Relaxed structures: C2/m Y2Si2O7(010) on C2/m In2Ge2O7(010)

1 cell of Y2Si2O7(010) on 1 of In2Ge2O7(010), with [001] along [001]; the film is strained by +4.7% and −2.9% in the plane and −0.9% along its normal. The learned potential PET-MAD placed the film on the substrate, for up to three pairs of terminations. DFT then relaxed up to 6 Å on each side of the interface, with the rest of the substrate held and the rest of the film rigid, and the same atoms of each slab alone.

The interface (10 Ge, 10 In, 70 O, 10 Si and 10 Y atoms), relaxed in r2SCAN+rVV10:
110
Lattice="4.9385 0 0 -1.428 6.5385 0 0 0 56" pbc="T T F"
O 0.713 1.854 6.555
O 2.793 4.686 6.551
In -0.715 3.272 6.766
O 2.47 0.001 7.634
Ge 1.623 1.478 8.02
Ge 1.888 5.064 8.019
O 2.998 2.545 8.315
O 0.512 3.999 8.316
O 0.666 1.473 9.502
O 2.844 5.066 9.501
In -0.714 3.271 9.916
In 4.938 0.001 10.86
O 3.551 1.701 11.144
O -0.042 4.838 11.145
O 1.216 0.591 12.579
Ge 2.546 1.733 12.579
O 1.755 3.269 12.579
Ge 0.964 4.805 12.579
O 2.294 5.948 12.579
O 3.518 1.696 14.043
O -0.007 4.842 14.043
In 0 0 14.284
In -0.714 3.269 15.279
O 0.707 1.573 15.52
O 2.804 4.966 15.52
O 2.469 0 16.983
Ge 1.678 1.536 16.983
O 3.009 2.679 16.983
O 0.502 3.86 16.983
Ge 1.832 5.003 16.983
O 0.707 1.573 18.447
O 2.804 4.966 18.447
In -0.714 3.269 18.688
In 0 0 19.683
O 3.518 1.696 19.924
O -0.007 4.842 19.924
O 1.216 0.591 21.388
Ge 2.546 1.733 21.388
O 1.755 3.269 21.388
Ge 0.964 4.805 21.388
O 2.294 5.948 21.388
O 3.532 1.7 22.841
O -0.022 4.837 22.841
In -1.428 6.538 23.082
In 4.224 3.269 24.089
O 0.749 1.528 24.326
O 2.76 5.007 24.324
O 3.033 2.639 25.749
O 0.471 3.904 25.75
Ge 1.694 1.527 25.802
Ge 1.818 5.006 25.802
O 2.479 0.003 26.137
O 0.67 1.658 27.213
O 2.838 4.875 27.216
In 4.224 3.268 27.513
Y 3.506 6.537 28.507
O 3.426 1.785 28.838
O 0.079 4.753 28.837
O 1.279 0.754 30.173
Si 2.498 1.835 30.19
Si 1.006 4.702 30.19
O 2.225 5.783 30.174
O 1.752 3.268 30.306
O 3.47 1.704 31.502
O 0.034 4.832 31.502
Y 3.507 6.538 31.9
Y 4.22 3.268 32.905
O 0.774 1.55 33.289
O 2.728 4.988 33.289
Si 1.723 1.448 34.619
O 2.962 2.503 34.619
O 0.541 4.034 34.619
Si 1.78 5.09 34.619
O 1.037 6.538 34.618
O 2.732 4.99 35.95
O 0.77 1.548 35.95
Y 4.22 3.269 36.33
Y 4.934 -0.001 37.352
O 3.447 1.72 37.732
O 0.056 4.817 37.732
O 1.255 0.765 39.063
Si 2.494 1.82 39.063
O 1.751 3.268 39.062
Si 1.009 4.717 39.063
O 2.248 5.772 39.063
O 3.446 1.721 40.393
O 0.056 4.817 40.394
Y 4.934 0 40.773
Y 4.22 3.269 41.796
O 0.77 1.548 42.176
O 2.733 4.99 42.176
Si 1.723 1.448 43.507
O 2.962 2.503 43.507
O 0.541 4.034 43.507
Si 1.78 5.09 43.506
O 1.037 6.538 43.506
O 0.767 1.561 44.827
O 2.735 4.979 44.827
Y 4.22 3.271 45.252
Y 4.934 0.001 46.185
O 3.455 1.738 46.689
O 0.046 4.802 46.687
O 1.194 0.823 47.893
O 2.307 5.715 47.893
Si 2.502 1.829 48.038
O 1.75 3.269 48.045
Si 1 4.709 48.036
Y 4.933 0 49.442
O 3.321 1.503 49.388
O 0.178 5.038 49.384

The strained slab of C2/m Y2Si2O7(010) alone (35 O, 10 Si and 10 Y atoms), relaxed in r2SCAN+rVV10:
55
Lattice="4.9385 0 0 -1.428 6.5385 0 0 0 34.56" pbc="T T F"
Y 3.505 6.536 6.9
O 3.324 1.494 6.966
O 0.174 5.039 6.966
Si 2.498 1.825 8.313
O 1.749 3.266 8.29
Si 1.001 4.707 8.313
O 1.188 0.824 8.454
O 2.311 5.709 8.454
O 3.448 1.73 9.662
O 0.051 4.802 9.662
Y 3.505 6.535 10.165
Y 4.219 3.266 11.092
O 0.767 1.558 11.515
O 2.732 4.973 11.515
Si 1.722 1.444 12.836
O 2.961 2.499 12.836
O 0.54 4.031 12.836
Si 1.778 5.086 12.836
O 1.036 6.534 12.836
O 0.769 1.544 14.167
O 2.731 4.987 14.167
Y 4.219 3.265 14.547
Y 3.505 6.535 15.569
O 3.446 1.717 15.949
O 0.055 4.814 15.949
O 1.254 0.761 17.28
Si 2.492 1.817 17.28
O 1.75 3.265 17.279
Si 1.007 4.714 17.28
O 2.247 5.769 17.28
O 3.445 1.717 18.61
O 0.055 4.814 18.611
Y 3.505 6.535 18.99
Y 4.219 3.265 20.013
O 0.769 1.545 20.393
O 2.732 4.986 20.393
Si 1.722 1.444 21.724
O 2.961 2.499 21.724
O 0.54 4.031 21.724
Si 1.778 5.086 21.723
O 1.036 6.534 21.723
O 0.766 1.557 23.044
O 2.734 4.975 23.044
Y 4.219 3.267 23.47
Y 3.504 6.537 24.402
O 3.454 1.734 24.906
O 0.045 4.799 24.904
O 1.193 0.82 26.11
O 2.306 5.712 26.11
Si 2.5 1.826 26.255
O 1.749 3.266 26.262
Si 0.999 4.706 26.253
O 3.32 1.5 27.605
O 0.177 5.035 27.601
Y 3.504 6.535 27.66
